Relaxed structures from a DFT study of an O vacancy near the interface of amorphous HfO2 on amorphous In2O3

They can include metastable forms and reference structures, such as a clean host or a free molecule. Learned potentials proposed many of the starting structures, and made any amorphous part.

A reaction's end (HHf40In52O157, charge +1), relaxed in r2SCAN:
250
Lattice="11 0 0 0 11 0 0 0 26.2338" pbc="T T T"
O 10.933 9.491 0.013
O 5.926 9.535 0.112
Hf 5.416 5.603 0.271
O 9.458 7.217 0.281
Hf 7.611 8.152 0.263
O 0.048 4.581 0.402
O 1.071 0.882 0.5
O 3.74 6.6 0.469
In 9.828 0.218 0.753
O 7.75 0.852 0.75
O 2.714 3.748 0.976
In 1.757 5.756 1.012
O 2.794 9.779 1.07
In 5.735 0.371 1.378
In 0.759 2.892 1.363
O 6.301 7.216 1.547
O 3.787 1.325 1.57
In 4.264 8.376 1.616
O 8.618 9.341 1.675
O 9.875 2.038 1.888
O 5.506 4.654 2.003
In 10.67 8.392 1.997
In 7.911 2.985 2.053
O 1.576 7.502 2.199
In 2.128 0.198 2.479
O 6.113 2.034 2.62
In 4.187 3.105 2.721
O 8.197 4.923 2.817
O 1.009 4.938 2.907
O 5.411 9.935 2.949
O 0.13 10.31 3.002
O 1.365 2.039 3.234
In 6.368 5.984 3.448
In 7.391 9.296 3.36
O 4.257 7.406 3.525
In 10.055 5.375 3.612
O 10.116 7.499 3.818
In 10.24 1.542 3.936
In 2.3 6.545 3.949
O 8.216 2.22 4.125
O 3.486 4.536 4.178
O 7.201 7.604 4.413
O 2.628 10.602 4.482
In 6.34 1.122 4.634
O 4.353 2.031 4.65
O 10.45 3.524 4.729
In 1.575 3.66 4.662
In 4.174 9.062 4.919
O 7.82 10.601 4.883
In 0.725 9.663 5.04
O 6.378 5.041 5.4
O 2.189 8.146 5.387
O 1.314 5.622 5.633
O 10.647 0.531 5.679
In 8.258 3.657 5.674
O 9.203 5.537 5.668
In 8.93 7.568 5.662
In 4.745 3.76 5.856
O 5.062 10.691 6.132
In 3.177 0.886 6.152
O 6.655 2.452 6.317
O 1.805 2.566 6.414
O 10.306 8.966 6.483
O 4.575 7.918 6.696
In 8.924 10.606 6.665
In 10.764 4.998 7.009
In 2.628 6.786 7.095
In 5.997 6.35 7.173
O 7.528 7.927 7.168
O 4.162 5.211 7.301
O 9.63 3.17 7.437
In 0.305 1.621 7.537
O 4.167 2.344 7.485
O 1.835 10.915 7.622
In 5.687 9.347 7.903
In 5.96 1.396 7.952
O 7.357 10.782 8.103
O 1.548 5.055 8.182
O 10.05 6.505 8.285
O 10.074 0.157 8.398
In 2.948 3.636 8.576
O 7.28 5.151 8.597
In 0.339 9.334 8.566
O 1.666 7.755 8.653
O 4.667 10.957 9.047
In 8.237 7.207 9.078
O 5.949 7.649 9.133
O 1.478 2.191 9.372
In 8.695 3.528 9.361
In 2.623 0.364 9.622
O 6.612 2.384 9.674
In 0.642 6.123 9.709
O 9.537 8.885 9.692
In 8.593 10.833 9.993
O 10.411 4.434 10.058
O 4.038 4.161 10.224
In 6.025 4.491 10.18
O 1.274 10.037 10.49
O 9.336 1.828 10.655
In 5.541 0.829 10.913
O 6.637 10.009 10.908
In 0.348 2.91 11.082
O 7.911 7.325 11.196
O 3.567 7.426 11.248
In 5.662 8.005 11.18
O 7.82 4.274 11.324
O 3.559 1.109 11.387
O 0.459 7.164 11.478
O 1.671 4.709 11.579
O 5.722 5.899 11.751
In 9.684 8.286 11.791
In 2.002 8.614 11.814
In 3.645 5.413 11.953
O 9.019 10.297 12.062
In 8.266 2.586 12.425
O 6.706 1.205 12.549
O 0.949 1.611 12.742
In 7.668 5.877 12.726
O 10.222 3.682 12.905
In 0.21 5.511 12.927
In 3.027 2.255 13.052
O 4.463 3.694 13.131
In 10.534 0.042 13.215
O 5.814 8.652 13.232
In 7.172 10.244 13.182
O 0.178 9.07 13.31
O 9.502 6.8 13.412
O 3.091 9.034 13.554
O 9.264 1.556 14.015
O 7.212 3.506 14.188
O 1.619 3.904 14.249
O 3.967 6.07 14.179
O 3.624 1.007 14.62
Hf 0.117 2.659 14.589
O 6.718 6.034 14.573
Hf 4.51 8.074 14.711
O 8.661 9.208 14.689
Hf 5.404 4.324 14.785
O 0.767 6.408 14.751
In 2.221 10.405 14.797
O 6.877 0.345 15.147
O 0.49 0.533 15.125
Hf 10.419 8.017 15.062
Hf 2.422 5.494 15.512
Hf 7.939 2.204 15.591
O 9.694 3.644 15.658
O 1.177 8.793 15.722
O 3.59 3.844 15.94
O 6.12 8.395 15.91
O 3.83 9.742 16.083
Hf 4.922 0.6 16.161
O 5.906 2.594 16.262
O 9.252 6.532 16.301
Hf 7.147 6.822 16.42
O 3.331 7.153 16.357
Hf 8.066 10.068 16.433
O 9.123 0.818 16.576
O 0.883 2.436 16.613
O 5.712 5.349 16.704
O 10.061 9.413 16.872
Hf 0.083 0.708 17.317
Hf 9.42 4.735 17.286
O 1.739 5.054 17.4
Hf 2.252 8.497 17.355
O 8.065 3.224 17.467
O 6.24 10.689 17.472
O 3.693 1.154 17.64
Hf 2.575 3.108 17.603
O 7.862 8.358 17.743
O 1.531 10.399 17.855
Hf 6.26 3.961 17.961
O 7.654 5.602 18.263
O 0.651 7.489 18.264
O 4.407 3.45 18.507
Hf 9.863 8.603 18.725
O 10.615 4.44 18.83
O 8.488 10.352 18.802
O 1.524 1.637 18.948
O 10.101 1.486 19.009
Hf 6.587 9.609 19.066
O 3.174 9.009 19.16
Hf 2.94 0.117 19.314
Hf 1.235 5.788 19.392
O 5.867 7.759 19.357
O 3.157 6.242 19.63
O 2.152 3.855 19.661
O 9.042 7.206 19.936
O 4.977 10.607 19.916
Hf 0.245 2.852 20.059
O 6.171 4.375 20.095
Hf 7.143 6.308 20.216
O 10.522 9.793 20.234
Hf 8.989 0.511 20.393
Hf 4.136 3.589 20.458
Hf 4.056 7.692 20.457
O 7.258 1.691 20.554
O 3.743 1.645 20.78
O 0.593 7.294 20.899
O 7.217 10.116 21.032
O 8.521 5.04 21.199
O 1.983 10.68 21.2
O 9.615 2.406 21.329
O 0.325 4.839 21.267
Hf 5.694 0.656 21.507
O 5.457 6.615 21.505
Hf 7.593 3.372 21.773
Hf 9.864 6.498 21.793
Hf 0.826 9.098 21.757
O 1.121 2.26 21.879
O 3.373 4.585 22.002
O 7.849 7.411 22.115
O 2.898 8.127 22.074
O 5.507 2.716 22.181
O 9.36 0.014 22.349
O 10.015 8.479 22.68
O 4.302 10.877 22.705
Hf 2.557 0.984 22.759
Hf 1.431 4.134 22.862
Hf 8.03 9.499 22.859
O 6.624 4.768 23.109
Hf 10.27 1.64 23.289
Hf 6.36 6.81 23.366
O 6.837 0.237 23.487
O 8.308 2.681 23.49
Hf 4.717 4.161 23.491
O 6.072 8.799 23.537
O 1.626 5.883 23.634
O 0.897 0.419 23.752
O 2.957 2.887 23.818
O 9.781 6.186 23.878
O 1.157 8.849 23.892
O 10.907 3.462 24.004
O 4.479 6.185 24.035
Hf 2.835 7.456 23.962
Hf 5.094 10.356 24.564
O 3.211 0.515 24.818
Hf 10.351 8.022 24.803
O 8.501 8.983 24.791
O 9.438 0.975 25.021
H 1.071 6.288 24.967
O 3.533 9.026 24.954
Hf 7.531 1.715 25.131
In 9.533 4.628 25.276
O 6.875 6.543 25.352
O 5.547 1.192 25.537
O 4.973 3.899 25.459
O 1.148 7.037 25.633
Hf 1.801 10.229 25.551
In 3.572 2.29 25.906
O 7.964 3.51 26.104

A reaction's end (HHf40In52O157, charge +1), relaxed in r2SCAN:
250
Lattice="11 0 0 0 11 0 0 0 26.2338" pbc="T T T"
O 10.893 9.579 0.027
O 0.277 4.625 0.093
O 5.944 9.553 0.131
Hf 5.399 5.629 0.228
Hf 7.657 8.157 0.249
O 9.506 7.213 0.284
O 3.736 6.682 0.414
O 1.121 0.933 0.499
In 9.879 0.323 0.739
O 7.783 0.926 0.774
O 2.781 3.795 0.974
In 1.748 5.912 0.95
O 2.806 9.779 1.085
In 5.766 0.417 1.378
In 0.814 3.024 1.375
O 6.305 7.237 1.52
O 3.808 1.336 1.566
In 4.351 8.438 1.592
O 8.608 9.35 1.672
O 9.929 2.164 1.847
In 7.925 3.018 2.038
O 5.498 4.71 1.976
In 10.65 8.463 2
O 1.528 7.542 2.253
In 2.139 0.243 2.462
O 6.112 2.097 2.613
In 4.183 3.155 2.684
O 0.933 4.915 2.772
O 8.211 4.954 2.807
O 5.449 9.999 2.962
O 0.111 10.39 2.998
O 1.387 2.08 3.234
In 6.385 6.012 3.422
In 7.414 9.314 3.366
O 4.263 7.468 3.498
In 10.06 5.434 3.626
O 10.077 7.561 3.819
In 10.268 1.575 3.903
In 2.331 6.579 3.936
O 8.236 2.219 4.091
O 3.458 4.591 4.146
O 7.178 7.629 4.423
O 2.625 10.632 4.468
In 6.328 1.143 4.608
O 4.338 2.079 4.623
In 1.567 3.699 4.644
O 10.446 3.559 4.724
In 4.179 9.103 4.91
O 7.806 10.622 4.893
In 0.724 9.7 5.036
O 6.372 5.063 5.376
O 2.193 8.177 5.383
In 8.26 3.668 5.64
O 1.264 5.663 5.565
O 10.648 0.572 5.668
O 9.179 5.566 5.661
In 8.918 7.602 5.672
In 4.74 3.792 5.829
In 3.17 0.927 6.132
O 5.055 10.736 6.119
O 6.657 2.469 6.286
O 1.803 2.614 6.408
O 10.303 9.002 6.48
O 4.575 7.955 6.686
In 8.926 10.652 6.656
In 10.746 5.017 6.987
In 2.617 6.826 7.079
In 5.989 6.374 7.154
O 7.516 7.953 7.171
O 4.143 5.248 7.264
O 9.619 3.189 7.424
In 0.303 1.65 7.526
O 4.171 2.382 7.462
O 1.833 10.948 7.606
In 5.957 1.421 7.928
In 5.687 9.372 7.9
O 1.536 5.091 8.141
O 7.355 10.809 8.097
O 10.034 6.523 8.27
O 10.072 0.186 8.396
In 2.934 3.665 8.546
O 7.269 5.172 8.587
O 1.653 7.78 8.643
In 0.329 9.362 8.561
O 4.663 10.987 9.031
In 8.223 7.223 9.075
O 5.934 7.667 9.127
O 1.475 2.218 9.361
In 8.689 3.544 9.353
In 2.618 0.387 9.61
O 6.606 2.404 9.658
In 0.628 6.142 9.688
O 9.529 8.903 9.688
O 10.41 4.446 10.047
In 8.586 10.849 9.989
O 4.026 4.191 10.196
In 6.017 4.506 10.168
O 1.274 10.055 10.482
O 9.329 1.843 10.651
In 5.537 0.847 10.899
O 6.625 10.021 10.899
In 0.342 2.92 11.079
O 7.9 7.339 11.191
O 3.555 7.432 11.244
In 5.647 8.016 11.173
O 7.812 4.286 11.318
O 3.554 1.123 11.379
O 0.45 7.174 11.464
O 1.662 4.714 11.579
O 5.71 5.908 11.744
In 9.675 8.295 11.787
In 1.993 8.625 11.805
In 3.635 5.416 11.945
O 9.007 10.304 12.062
In 8.261 2.598 12.423
O 6.702 1.215 12.539
O 0.938 1.615 12.74
In 7.656 5.889 12.719
O 10.214 3.688 12.906
In 0.199 5.519 12.916
In 3.017 2.25 13.056
O 4.453 3.693 13.125
In 10.525 0.046 13.213
O 5.803 8.656 13.227
In 7.158 10.252 13.177
O 0.172 9.073 13.312
O 9.494 6.806 13.405
O 3.079 9.03 13.553
O 9.255 1.561 14.013
O 7.2 3.502 14.189
O 3.955 6.064 14.176
O 1.614 3.894 14.252
O 3.613 0.996 14.62
Hf 0.105 2.66 14.592
O 6.705 6.03 14.565
O 0.758 6.403 14.745
Hf 4.499 8.066 14.705
O 8.654 9.202 14.696
Hf 5.395 4.32 14.78
In 2.208 10.393 14.804
O 6.864 0.342 15.143
O 0.48 0.528 15.123
Hf 10.412 8.015 15.064
Hf 2.409 5.487 15.51
Hf 7.927 2.2 15.593
O 9.685 3.644 15.666
O 1.171 8.78 15.733
O 3.581 3.836 15.945
O 6.106 8.388 15.901
O 3.818 9.732 16.091
Hf 4.912 0.592 16.163
O 5.894 2.587 16.264
O 9.243 6.527 16.301
Hf 7.137 6.819 16.415
O 3.323 7.142 16.357
Hf 8.05 10.063 16.437
O 9.108 0.814 16.572
O 0.87 2.421 16.621
O 5.699 5.345 16.697
O 10.056 9.426 16.882
Hf 0.07 0.681 17.31
Hf 9.405 4.733 17.292
O 1.721 5.038 17.397
Hf 2.26 8.492 17.365
O 8.049 3.225 17.469
O 6.224 10.674 17.469
O 3.679 1.153 17.637
Hf 2.57 3.088 17.599
O 7.842 8.352 17.737
O 1.544 10.392 17.846
Hf 6.241 3.96 17.961
O 0.645 7.478 18.243
O 7.634 5.601 18.261
O 4.392 3.439 18.525
Hf 9.86 8.603 18.731
O 8.469 10.343 18.801
O 10.591 4.441 18.854
O 10.082 1.478 18.989
O 1.509 1.612 18.956
Hf 6.567 9.598 19.076
O 3.14 8.982 19.218
Hf 2.934 0.105 19.323
Hf 1.228 5.78 19.372
O 5.826 7.766 19.399
O 3.154 6.21 19.64
O 2.127 3.839 19.663
O 8.992 7.228 19.926
O 4.97 10.636 19.896
Hf 0.225 2.829 20.033
O 6.146 4.389 20.089
Hf 7.109 6.316 20.213
O 10.524 9.8 20.22
Hf 8.976 0.501 20.388
Hf 4.114 3.604 20.469
Hf 3.992 7.654 20.545
O 7.253 1.699 20.554
O 3.728 1.648 20.784
O 0.545 7.284 20.842
O 7.203 10.12 21.037
O 8.507 5.042 21.189
O 1.998 10.642 21.21
O 9.624 2.392 21.315
O 0.351 4.878 21.301
Hf 5.683 0.671 21.496
O 5.44 6.602 21.527
Hf 7.565 3.385 21.77
Hf 9.836 6.514 21.769
Hf 0.849 9.056 21.751
O 1.137 2.241 21.866
O 3.325 4.641 22.012
O 7.847 7.4 22.135
O 5.483 2.744 22.157
O 2.793 7.922 22.171
O 9.357 0.007 22.339
O 10.032 8.475 22.667
O 4.318 10.844 22.697
Hf 2.568 0.935 22.777
Hf 1.438 4.052 22.795
Hf 8.043 9.49 22.871
O 6.599 4.767 23.113
Hf 10.264 1.621 23.277
Hf 6.336 6.817 23.38
O 6.845 0.251 23.495
O 8.292 2.693 23.474
Hf 4.681 4.18 23.509
O 6.104 8.807 23.55
O 3.018 2.789 23.745
O 0.894 0.456 23.784
O 9.935 6.181 23.84
O 1.175 8.915 23.85
O 10.882 3.46 23.922
O 4.496 6.193 24.086
Hf 2.738 7.39 24.215
O 1.956 5.335 24.29
Hf 5.117 10.355 24.564
O 3.225 0.463 24.833
Hf 10.435 8.012 24.818
O 8.53 8.971 24.788
O 3.585 8.988 24.941
O 9.421 0.995 25.006
H 1.285 5.097 24.991
Hf 7.527 1.74 25.117
In 9.542 4.639 25.224
O 6.912 6.531 25.35
O 5.557 1.197 25.541
O 4.984 3.885 25.458
O 1.241 7.33 25.632
Hf 1.803 10.195 25.584
In 3.551 2.276 25.897
O 8.001 3.546 26.082

A reaction's end (HHf40In52O157, charge +1), relaxed in r2SCAN:
250
Lattice="11 0 0 0 11 0 0 0 26.2338" pbc="T T T"
O 10.905 9.462 0.027
Hf 7.69 8.121 0.243
Hf 5.456 5.556 0.292
O 9.496 7.181 0.337
O 5.796 9.484 0.253
O 1.042 0.838 0.533
O 10.888 4.553 0.498
O 3.751 6.496 0.499
In 9.796 0.186 0.652
O 7.713 0.819 0.721
In 1.667 5.728 0.861
O 2.65 3.714 0.951
O 2.791 9.759 1.076
In 0.725 2.847 1.335
In 5.704 0.364 1.386
In 4.241 8.318 1.435
O 3.76 1.323 1.588
O 6.389 7.202 1.609
O 8.633 9.355 1.69
O 9.867 1.949 1.879
In 7.921 2.898 2.03
In 10.682 8.385 1.958
O 5.502 4.657 2.058
O 1.535 7.434 2.156
In 2.11 0.18 2.456
O 6.093 2.052 2.61
In 4.171 3.103 2.701
O 8.217 4.79 2.94
O 1.038 4.918 2.897
O 0.166 10.256 3.086
O 1.356 2.016 3.239
O 5.596 10.214 3.233
In 6.457 5.956 3.429
O 4.226 7.546 3.422
In 7.451 9.234 3.364
In 10.101 5.355 3.581
O 10.034 7.473 3.769
In 10.266 1.453 3.909
In 2.33 6.529 3.872
O 8.229 2.065 4.093
O 3.489 4.541 4.178
O 7.164 7.586 4.472
O 2.659 10.602 4.491
In 6.324 1.001 4.566
O 4.344 2.026 4.642
In 1.562 3.653 4.641
O 10.428 3.468 4.684
In 4.218 9.091 4.88
O 7.881 10.494 4.941
In 0.779 9.649 5.071
O 6.404 5.025 5.394
O 2.226 8.113 5.351
In 8.289 3.6 5.553
O 1.288 5.619 5.597
O 10.684 0.51 5.696
O 9.227 5.5 5.665
In 8.949 7.532 5.653
In 4.78 3.741 5.821
In 3.187 0.902 6.136
O 6.673 2.406 6.24
O 5.073 10.708 6.171
O 1.806 2.574 6.408
O 10.344 8.922 6.475
O 4.617 7.927 6.651
In 8.97 10.572 6.678
In 10.762 4.975 7.025
In 2.634 6.759 7.04
In 6.022 6.347 7.148
O 7.576 7.898 7.182
O 4.182 5.213 7.252
O 9.631 3.131 7.403
In 0.321 1.605 7.535
O 4.19 2.353 7.466
O 1.865 10.907 7.597
In 5.981 1.376 7.891
In 5.709 9.339 7.899
O 1.573 5.04 8.149
O 7.384 10.771 8.087
O 10.083 6.49 8.306
O 10.108 0.125 8.402
In 2.964 3.624 8.562
O 7.286 5.146 8.587
O 1.69 7.719 8.609
In 0.358 9.288 8.587
O 4.691 10.959 9.021
In 8.264 7.178 9.089
O 5.947 7.642 9.116
In 8.693 3.492 9.337
O 1.502 2.17 9.358
In 2.648 0.347 9.607
O 6.622 2.38 9.616
In 0.697 6.074 9.725
O 9.551 8.871 9.695
O 10.451 4.358 9.96
In 8.609 10.811 10.004
O 4.048 4.183 10.197
In 6.038 4.486 10.178
O 1.332 9.993 10.451
O 9.325 1.808 10.631
In 5.57 0.816 10.886
O 6.665 10.003 10.853
In 0.352 2.886 11.088
O 7.921 7.305 11.187
O 3.569 7.426 11.249
In 5.676 8 11.173
O 7.838 4.265 11.299
O 3.589 1.126 11.35
O 1.665 4.734 11.532
O 0.457 7.157 11.458
O 5.734 5.895 11.737
In 9.687 8.272 11.815
In 1.999 8.603 11.858
In 3.655 5.414 11.965
O 9.033 10.288 12.066
In 8.282 2.589 12.431
O 6.732 1.192 12.517
O 0.962 1.594 12.74
In 7.67 5.863 12.743
O 10.234 3.679 12.872
In 0.225 5.51 12.95
In 3.043 2.237 13.051
O 4.461 3.697 13.12
O 5.84 8.663 13.201
In 7.196 10.252 13.222
In 10.506 0.001 13.311
O 0.211 9.05 13.297
O 9.504 6.791 13.411
O 3.127 9.064 13.554
O 9.276 1.566 14.017
O 7.215 3.496 14.175
O 1.611 3.929 14.227
O 3.979 6.083 14.163
O 3.657 1.011 14.613
Hf 0.13 2.658 14.603
O 6.713 6.029 14.581
Hf 4.534 8.089 14.718
O 8.74 9.281 14.684
Hf 5.409 4.32 14.803
O 0.785 6.433 14.751
In 2.252 10.426 14.821
O 0.51 0.545 15.137
Hf 10.444 8.03 15.122
O 6.899 0.35 15.153
Hf 2.439 5.507 15.52
Hf 7.946 2.206 15.61
O 9.696 3.646 15.649
O 1.204 8.829 15.725
O 3.601 3.853 15.931
O 6.177 8.424 15.862
O 3.865 9.751 16.087
Hf 4.94 0.614 16.195
O 5.913 2.603 16.262
O 9.24 6.538 16.275
O 3.354 7.177 16.34
Hf 7.156 6.834 16.448
Hf 8.088 10.066 16.48
O 9.142 0.826 16.59
O 0.899 2.445 16.61
O 5.715 5.353 16.713
O 10.059 9.379 16.909
Hf 9.411 4.743 17.285
Hf 0.095 0.745 17.381
O 1.76 5.058 17.38
Hf 2.284 8.521 17.378
O 8.059 3.233 17.471
O 6.259 10.706 17.488
O 3.681 1.163 17.639
Hf 2.586 3.114 17.63
O 7.848 8.361 17.771
O 1.536 10.41 17.878
Hf 6.264 3.983 18.001
O 0.673 7.481 18.146
O 7.663 5.614 18.265
O 4.417 3.442 18.545
O 10.626 4.441 18.787
Hf 9.922 8.603 18.81
O 8.496 10.361 18.83
O 10.091 1.525 19.038
O 1.512 1.657 18.955
Hf 6.588 9.646 19.119
O 3.179 9.024 19.207
Hf 2.936 0.138 19.365
Hf 1.229 5.814 19.357
O 5.855 7.811 19.413
O 2.15 3.875 19.64
O 3.166 6.245 19.612
O 9.066 7.187 19.937
O 4.98 10.691 19.921
Hf 0.247 2.898 20.104
O 6.157 4.435 20.103
Hf 7.163 6.369 20.238
O 10.52 9.861 20.265
Hf 8.975 0.548 20.433
Hf 4.102 3.655 20.497
Hf 4.029 7.67 20.531
O 7.238 1.756 20.605
O 0.535 7.384 20.676
O 3.696 1.694 20.793
O 7.208 10.189 21.069
O 0.303 4.854 21.182
O 1.954 10.718 21.224
O 8.484 5.089 21.279
O 9.61 2.443 21.354
Hf 5.663 0.729 21.534
O 5.467 6.62 21.543
Hf 7.517 3.444 21.825
Hf 0.866 9.063 21.757
Hf 9.942 6.489 21.85
O 1.112 2.42 21.965
O 3.248 4.7 22.004
O 7.82 7.522 22.054
O 2.808 8.055 22.093
O 5.417 2.815 22.178
O 9.357 0.067 22.39
O 10.039 8.463 22.671
O 4.281 10.911 22.729
Hf 2.515 1.05 22.791
Hf 1.361 4.378 22.948
Hf 8.066 9.514 22.895
O 6.538 4.769 23.191
O 0.791 6.363 23.163
Hf 10.268 1.731 23.29
Hf 6.436 6.807 23.388
O 6.813 0.28 23.521
O 8.28 2.757 23.529
Hf 4.562 4.299 23.552
O 6.136 8.816 23.628
O 0.862 0.523 23.801
O 2.967 2.866 23.814
O 9.338 6.213 23.936
O 1.143 8.948 23.886
O 10.866 3.582 24.043
O 4.52 6.32 24.04
Hf 2.609 7.269 24.05
H 2.515 5.187 24.374
Hf 5.03 10.294 24.555
O 3.166 0.463 24.844
Hf 10.463 7.83 24.75
O 8.565 8.969 24.816
O 3.492 8.913 24.907
O 9.402 1.059 25.02
Hf 7.464 1.709 25.099
In 9.413 4.629 25.289
O 6.872 6.546 25.413
O 4.936 3.901 25.494
Hf 1.771 10.155 25.52
O 5.491 1.143 25.565
O 1.232 7.125 25.598
In 3.545 2.264 25.879
O 7.854 3.515 26.159

A reaction's end (HHf40In52O157, charge +1), relaxed in r2SCAN:
250
Lattice="11 0 0 0 11 0 0 0 26.2338" pbc="T T T"
O 10.927 9.493 0.028
O 9.488 7.084 0.225
O 5.825 9.472 0.216
O 0.182 4.507 0.258
Hf 5.482 5.562 0.34
Hf 7.695 8.09 0.253
O 1.099 0.916 0.517
O 3.795 6.543 0.466
In 9.877 0.256 0.699
O 7.8 0.803 0.729
In 1.743 5.793 0.878
O 2.803 3.722 1.028
O 2.779 9.793 1.045
In 5.824 0.324 1.446
In 0.811 2.942 1.458
In 4.247 8.367 1.478
O 6.418 7.133 1.552
O 3.85 1.253 1.685
O 8.665 9.276 1.667
O 9.921 2.04 1.895
In 10.736 8.435 2.018
In 7.969 2.982 2.08
O 5.566 4.643 2.075
O 1.588 7.461 2.173
In 2.153 0.185 2.507
O 6.163 2.06 2.596
In 4.234 3.101 2.774
O 1.024 4.886 2.831
O 8.303 4.916 2.821
O 0.18 10.311 3.062
O 5.653 10.162 3.225
O 1.405 2.018 3.289
O 4.28 7.536 3.416
In 7.552 9.26 3.415
In 6.514 5.966 3.457
In 10.142 5.398 3.66
O 10.097 7.528 3.816
In 2.384 6.535 3.901
In 10.273 1.501 3.951
O 8.252 2.173 4.117
O 3.51 4.563 4.202
O 7.215 7.599 4.486
O 2.694 10.602 4.507
In 6.367 1.031 4.603
O 4.396 2.036 4.665
O 10.479 3.501 4.737
In 1.605 3.665 4.681
In 4.264 9.09 4.896
O 7.96 10.587 4.923
In 0.802 9.667 5.097
O 6.434 5.021 5.403
O 2.256 8.124 5.357
O 1.278 5.641 5.569
O 10.717 0.53 5.712
In 8.3 3.615 5.662
O 9.223 5.522 5.675
In 8.986 7.557 5.719
In 4.808 3.747 5.867
In 3.221 0.896 6.168
O 5.116 10.713 6.18
O 6.696 2.407 6.289
O 1.853 2.592 6.448
O 10.372 8.955 6.518
O 4.625 7.927 6.667
In 8.988 10.601 6.708
In 10.78 4.981 7.016
In 2.652 6.791 7.065
In 6.03 6.354 7.156
O 7.566 7.931 7.198
O 4.188 5.22 7.279
O 9.649 3.149 7.436
In 0.343 1.621 7.549
O 4.216 2.351 7.495
O 1.876 10.912 7.618
In 5.999 1.373 7.933
In 5.717 9.339 7.916
O 1.575 5.066 8.149
O 7.399 10.769 8.131
O 10.071 6.51 8.276
O 10.122 0.155 8.433
In 2.963 3.634 8.551
O 7.298 5.148 8.594
O 1.702 7.746 8.648
In 0.364 9.317 8.59
In 8.255 7.188 9.096
O 5.95 7.633 9.134
O 4.691 10.954 9.05
O 1.504 2.19 9.377
In 8.698 3.514 9.353
In 2.646 0.358 9.621
O 6.629 2.384 9.662
In 0.671 6.113 9.702
O 9.551 8.876 9.704
O 10.429 4.419 10.016
In 8.61 10.826 10.003
O 4.043 4.164 10.21
In 6.031 4.494 10.168
O 1.292 10.035 10.49
O 9.342 1.824 10.662
In 5.554 0.829 10.901
O 6.635 9.999 10.918
In 0.348 2.906 11.074
O 7.907 7.319 11.204
In 5.66 8 11.176
O 7.825 4.281 11.318
O 3.565 7.423 11.255
O 3.571 1.098 11.389
O 0.455 7.155 11.472
O 1.664 4.711 11.568
O 5.719 5.892 11.751
In 9.679 8.279 11.797
In 1.995 8.607 11.816
In 3.642 5.408 11.938
O 9.007 10.292 12.067
In 8.257 2.59 12.417
O 6.7 1.207 12.551
O 0.942 1.611 12.745
In 7.655 5.872 12.74
O 10.211 3.685 12.892
In 0.205 5.511 12.928
In 3.02 2.248 13.037
O 4.441 3.697 13.129
In 10.516 0.043 13.217
O 5.805 8.644 13.23
In 7.159 10.241 13.182
O 0.159 9.066 13.303
O 9.491 6.797 13.418
O 3.08 9.047 13.551
O 9.241 1.559 14.01
O 7.187 3.513 14.181
O 1.585 3.925 14.245
O 3.952 6.074 14.17
O 3.605 1.017 14.622
Hf 0.092 2.665 14.582
O 6.691 6.039 14.585
Hf 4.494 8.078 14.698
O 8.645 9.219 14.698
Hf 5.382 4.326 14.784
O 0.746 6.421 14.758
In 2.199 10.426 14.779
O 0.461 0.542 15.12
Hf 10.389 8.021 15.068
O 6.842 0.34 15.152
Hf 2.406 5.502 15.494
Hf 7.903 2.2 15.581
O 9.655 3.64 15.644
O 1.143 8.827 15.697
O 3.562 3.838 15.928
O 6.093 8.412 15.908
O 3.798 9.751 16.081
Hf 4.904 0.599 16.161
O 5.869 2.594 16.255
O 9.196 6.54 16.292
O 3.31 7.166 16.343
Hf 7.099 6.832 16.439
Hf 8.034 10.065 16.449
O 9.083 0.822 16.574
O 0.852 2.439 16.606
O 5.668 5.345 16.709
O 10.032 9.432 16.899
Hf 0.041 0.707 17.31
Hf 9.355 4.736 17.257
Hf 2.231 8.527 17.315
O 1.751 5.064 17.385
O 8.011 3.225 17.457
O 6.205 10.69 17.491
O 3.673 1.155 17.646
Hf 2.543 3.114 17.585
O 7.829 8.363 17.751
O 1.512 10.424 17.832
Hf 6.212 3.961 17.972
O 0.619 7.486 18.157
O 7.596 5.601 18.281
O 4.36 3.445 18.52
O 10.595 4.429 18.74
Hf 9.854 8.604 18.753
O 8.451 10.354 18.818
O 1.491 1.645 18.943
O 10.057 1.489 18.999
Hf 6.557 9.613 19.091
O 3.094 9.017 19.164
Hf 2.91 0.135 19.292
Hf 1.182 5.813 19.316
O 5.804 7.776 19.364
O 2.101 3.871 19.652
O 3.101 6.215 19.711
O 8.943 7.247 19.949
O 4.932 10.598 19.946
Hf 0.195 2.868 20.025
O 6.091 4.384 20.121
Hf 7.074 6.332 20.226
O 10.503 9.842 20.218
Hf 8.954 0.518 20.403
Hf 4.052 3.625 20.463
Hf 3.976 7.721 20.48
O 7.202 1.717 20.568
O 0.477 7.343 20.717
O 3.704 1.673 20.771
O 0.181 4.86 21.128
O 7.194 10.142 21.061
O 8.442 5.066 21.207
O 1.921 10.729 21.219
O 9.566 2.432 21.306
Hf 5.669 0.657 21.53
O 5.379 6.639 21.515
Hf 0.817 9.064 21.718
Hf 7.521 3.397 21.772
Hf 9.819 6.519 21.786
O 1.1 2.373 21.868
O 3.26 4.469 22.112
O 7.777 7.451 22.134
O 2.805 8.178 22.053
O 5.427 2.709 22.264
O 9.356 0.037 22.361
Hf 2.483 1.008 22.691
O 10.027 8.454 22.656
O 4.26 10.916 22.725
Hf 1.267 4.372 22.755
Hf 8.045 9.513 22.905
O 6.538 4.819 23.103
O 1.207 6.255 23.174
Hf 10.231 1.729 23.261
Hf 6.263 6.876 23.365
O 6.818 0.26 23.517
O 8.242 2.711 23.479
Hf 4.713 4.207 23.542
O 6.064 8.851 23.583
O 0.878 0.586 23.792
O 10.834 3.577 23.931
O 9.597 6.198 23.861
O 1.12 9.022 23.858
O 4.334 6.192 23.996
Hf 2.645 7.448 24.033
O 2.595 3.096 24.097
Hf 5.06 10.376 24.577
H 1.833 2.934 24.686
O 3.204 0.618 24.806
Hf 10.466 7.911 24.769
O 8.55 8.961 24.803
O 3.495 9.066 24.888
O 9.441 1.06 25.005
Hf 7.53 1.746 25.147
In 9.514 4.732 25.342
O 6.813 6.551 25.326
O 5.023 3.857 25.467
O 1.277 7.161 25.547
Hf 1.778 10.28 25.533
O 5.571 1.154 25.616
In 3.7 2.229 26.065
O 7.964 3.54 26.137
